Relaxed crystal structures

SnGe4Te5 (R3m), relaxed in HSE06+D3:
{"group": "R3m", "cell": {"a": 4.217, "c": 55.173}, "sites": [["Sn", "3a", 0, 0, 0], ["Ge", "3a", 0, 0, 0.4029], ["Ge", "3a", 0, 0, 0.802], ["Ge", "3a", 0, 0, 0.2011], ["Ge", "3a", 0, 0, 0.6001], ["Te", "3a", 0, 0, 0.6964], ["Te", "3a", 0, 0, 0.0956], ["Te", "3a", 0, 0, 0.4947], ["Te", "3a", 0, 0, 0.8938], ["Te", "3a", 0, 0, 0.2931]]}

Sb4Te3Se3 (R3m), relaxed in HSE06+D3:
{"group": "R3m", "cell": {"a": 4.095, "c": 57.475}, "sites": [["Sb", "3a", 0, 0, 0.6969], ["Sb", "3a", 0, 0, 0.0919], ["Sb", "3a", 0, 0, 0.2003], ["Sb", "3a", 0, 0, 0.5956], ["Te", "3a", 0, 0, 0.0002], ["Te", "3a", 0, 0, 0.7888], ["Te", "3a", 0, 0, 0.5034], ["Se", "3a", 0, 0, 0.3947], ["Se", "3a", 0, 0, 0.8981], ["Se", "3a", 0, 0, 0.2878]]}

Ga2GeTe2 (R3m), relaxed in HSE06+D3:
{"group": "R3m", "cell": {"a": 4.02, "c": 58.676}, "sites": [["Ga", "3a", 0, 0, 0.6882], ["Ga", "3a", 0, 0, 0.4507], ["Ga", "3a", 0, 0, 0.216], ["Ga", "3a", 0, 0, 0.2572], ["Ge", "3a", 0, 0, 0.7294], ["Ge", "3a", 0, 0, 0.4095], ["Te", "3a", 0, 0, 0.0001], ["Te", "3a", 0, 0, 0.1388], ["Te", "3a", 0, 0, 0.5278], ["Te", "3a", 0, 0, 0.612]]}

Zn2Sn3Te5 (R3m), relaxed in HSE06+D3:
{"group": "R3m", "cell": {"a": 4.336, "c": 54.764}, "sites": [["Zn", "3a", 0, 0, 0], ["Zn", "3a", 0, 0, 0.3958], ["Sn", "3a", 0, 0, 0.1198], ["Sn", "3a", 0, 0, 0.8548], ["Sn", "3a", 0, 0, 0.5898], ["Te", "3a", 0, 0, 0.348], ["Te", "3a", 0, 0, 0.7459], ["Te", "3a", 0, 0, 0.4829], ["Te", "3a", 0, 0, 0.2179], ["Te", "3a", 0, 0, 0.952]]}

LiYSn3Te5 (R3m), relaxed in HSE06+D3:
{"group": "R3m", "cell": {"a": 4.318, "c": 54.15}, "sites": [["Li", "3a", 0, 0, 0], ["Y", "3a", 0, 0, 0.3944], ["Sn", "3a", 0, 0, 0.8012], ["Sn", "3a", 0, 0, 0.2041], ["Sn", "3a", 0, 0, 0.6061], ["Te", "3a", 0, 0, 0.6956], ["Te", "3a", 0, 0, 0.0939], ["Te", "3a", 0, 0, 0.4987], ["Te", "3a", 0, 0, 0.9013], ["Te", "3a", 0, 0, 0.3035]]}

LiLaSn3Te5 (R3m), relaxed in r2SCAN:
{"group": "R3m", "cell": {"a": 4.503, "c": 56.227}, "sites": [["Li", "3a", 0, 0, 0], ["La", "3a", 0, 0, 0.3955], ["Sn", "3a", 0, 0, 0.8038], ["Sn", "3a", 0, 0, 0.2051], ["Sn", "3a", 0, 0, 0.6056], ["Te", "3a", 0, 0, 0.6951], ["Te", "3a", 0, 0, 0.0961], ["Te", "3a", 0, 0, 0.4994], ["Te", "3a", 0, 0, 0.9003], ["Te", "3a", 0, 0, 0.301]]}

NaLaSn3Te5 (R3m), relaxed in HSE06+D3:
{"group": "R3m", "cell": {"a": 4.434, "c": 55.346}, "sites": [["Na", "3a", 0, 0, 0], ["La", "3a", 0, 0, 0.3998], ["Sn", "3a", 0, 0, 0.8063], ["Sn", "3a", 0, 0, 0.2059], ["Sn", "3a", 0, 0, 0.6046], ["Te", "3a", 0, 0, 0.6999], ["Te", "3a", 0, 0, 0.1011], ["Te", "3a", 0, 0, 0.5023], ["Te", "3a", 0, 0, 0.9014], ["Te", "3a", 0, 0, 0.3003]]}

KLaSn3Te5 (R3m), relaxed in HSE06+D3:
{"group": "R3m", "cell": {"a": 4.459, "c": 57.656}, "sites": [["K", "3a", 0, 0, 0], ["La", "3a", 0, 0, 0.4045], ["Sn", "3a", 0, 0, 0.8078], ["Sn", "3a", 0, 0, 0.2044], ["Sn", "3a", 0, 0, 0.6003], ["Te", "3a", 0, 0, 0.7061], ["Te", "3a", 0, 0, 0.104], ["Te", "3a", 0, 0, 0.5023], ["Te", "3a", 0, 0, 0.8985], ["Te", "3a", 0, 0, 0.2944]]}

KPbLaSn2Te5 (R3m), relaxed in HSE06+D3:
{"group": "R3m", "cell": {"a": 4.483, "c": 57.806}, "sites": [["K", "3a", 0, 0, 0], ["La", "3a", 0, 0, 0.4041], ["Pb", "3a", 0, 0, 0.8083], ["Sn", "3a", 0, 0, 0.2055], ["Sn", "3a", 0, 0, 0.6009], ["Te", "3a", 0, 0, 0.706], ["Te", "3a", 0, 0, 0.1032], ["Te", "3a", 0, 0, 0.504], ["Te", "3a", 0, 0, 0.8994], ["Te", "3a", 0, 0, 0.2948]]}

PbTe (Fm-3m), relaxed in HSE06+D3:
{"group": "Fm-3m", "cell": {"a": 6.39}, "sites": [["Pb", "4a", 0, 0, 0], ["Te", "4b", 0.5, 0.5, 0.5]]}
